Relaxed structures: NiAl(110) on Ta2C(0001) (anti-CdI2 structure)

The metal film is strained to fit the substrate, and the learned potential PET-MAD placed it. DFT then relaxed the substrate's upper half and the film's two nearest planes, with the rest of the film rigid.

The substrate's slab alone (22 C and 44 Ta atoms), relaxed in r2SCAN+rVV10:
66
Lattice="-1.5514 -8.0614 0 10.8599 -2.6871 0 0 0 26.8455" pbc="T T F"
Ta 7.758 -9.853 5.5
Ta 0.001 -7.166 5.5
Ta 3.104 -7.166 5.5
Ta 6.207 -7.166 5.5
Ta 9.31 -7.166 5.5
Ta 1.553 -4.479 5.5
Ta 4.656 -4.479 5.5
Ta 7.758 -4.479 5.5
Ta 0.001 -1.792 5.5
Ta 3.104 -1.792 5.5
Ta 6.207 -1.792 5.5
C 1.552 -8.062 6.71
C 4.655 -8.062 6.71
C 7.758 -8.062 6.71
C 0.001 -5.375 6.71
C 3.103 -5.375 6.71
C 6.206 -5.375 6.71
C 9.309 -5.375 6.71
C 1.552 -2.687 6.71
C 4.655 -2.688 6.71
C 7.758 -2.688 6.71
C 0.001 0 6.71
Ta 3.103 -8.957 7.956
Ta 6.206 -8.957 7.956
Ta 9.308 -8.957 7.956
Ta 1.551 -6.27 7.956
Ta 4.654 -6.27 7.956
Ta 7.757 -6.27 7.956
Ta 0 -3.583 7.956
Ta 3.103 -3.583 7.956
Ta 6.206 -3.583 7.956
Ta 9.308 -3.583 7.956
Ta 1.551 -0.896 7.956
Ta 7.758 -9.848 10.429
Ta 0.001 -7.161 10.429
Ta 3.104 -7.161 10.429
Ta 6.206 -7.161 10.429
Ta 9.309 -7.161 10.429
Ta 1.552 -4.474 10.429
Ta 4.655 -4.474 10.429
Ta 7.758 -4.474 10.429
Ta 0.001 -1.787 10.429
Ta 3.104 -1.787 10.429
Ta 6.206 -1.787 10.429
C -1.55 -8.061 11.672
C 1.553 -8.061 11.672
C 4.656 -8.061 11.672
C 7.759 -8.061 11.672
C 0.002 -5.373 11.672
C 3.104 -5.373 11.672
C 6.207 -5.373 11.672
C 9.31 -5.373 11.672
C 1.553 -2.686 11.672
C 4.656 -2.686 11.672
C 7.759 -2.686 11.672
Ta 3.105 -8.959 12.882
Ta 6.208 -8.959 12.882
Ta 9.311 -8.959 12.882
Ta 1.554 -6.272 12.882
Ta 4.657 -6.272 12.882
Ta 7.76 -6.272 12.882
Ta 0.002 -3.585 12.882
Ta 3.105 -3.585 12.882
Ta 6.208 -3.585 12.882
Ta 9.311 -3.585 12.882
Ta 1.554 -0.898 12.882

The strained film alone (32 Al and 32 Ni atoms), relaxed in r2SCAN+rVV10:
64
Lattice="-1.5514 -8.0614 0 10.8599 -2.6871 0 0 0 26.8455" pbc="T T F"
Al 6.896 -9.013 15.017
Al 4.181 -8.342 15.017
Al 1.466 -7.67 15.017
Al -1.249 -6.998 15.017
Al 7.672 -4.983 15.017
Al 4.957 -4.311 15.017
Al 2.242 -3.639 15.017
Al -0.473 -2.967 15.017
Ni 8.641 -7.334 15.2
Ni 5.927 -6.662 15.2
Ni 3.212 -5.99 15.2
Ni 0.497 -5.319 15.2
Ni 9.417 -3.303 15.2
Ni 6.702 -2.632 15.2
Ni 3.987 -1.96 15.2
Ni 1.272 -1.288 15.2
Al 7.284 -6.999 17.126
Al 4.569 -6.328 17.126
Al 1.854 -5.656 17.126
Al -0.861 -4.984 17.126
Al 8.06 -2.969 17.126
Al 5.345 -2.297 17.126
Al 2.63 -1.625 17.126
Al -0.085 -0.953 17.126
Ni 8.254 -9.351 17.151
Ni 5.539 -8.679 17.151
Ni 2.824 -8.007 17.151
Ni 0.109 -7.335 17.151
Ni 9.03 -5.32 17.151
Ni 6.315 -4.648 17.151
Ni 3.6 -3.977 17.151
Ni 0.885 -3.305 17.151
Al 6.897 -9.015 19.158
Al 4.182 -8.343 19.158
Al 1.467 -7.671 19.158
Ni 8.642 -7.335 19.158
Al -1.248 -6.999 19.158
Ni 5.927 -6.664 19.158
Ni 3.212 -5.992 19.158
Ni 0.497 -5.32 19.158
Al 7.672 -4.984 19.158
Al 4.957 -4.312 19.158
Al 2.242 -3.641 19.158
Ni 9.418 -3.305 19.158
Al -0.473 -2.969 19.158
Ni 6.703 -2.633 19.158
Ni 3.988 -1.961 19.158
Ni 1.273 -1.289 19.158
Ni 8.254 -9.351 21.179
Ni 5.539 -8.679 21.179
Ni 2.824 -8.007 21.179
Ni 0.109 -7.335 21.179
Al 7.284 -6.999 21.179
Al 4.569 -6.328 21.179
Al 1.855 -5.656 21.179
Ni 9.03 -5.32 21.179
Al -0.86 -4.984 21.179
Ni 6.315 -4.648 21.179
Ni 3.6 -3.976 21.179
Ni 0.885 -3.305 21.179
Al 8.06 -2.969 21.179
Al 5.345 -2.297 21.179
Al 2.63 -1.625 21.179
Al -0.085 -0.954 21.179
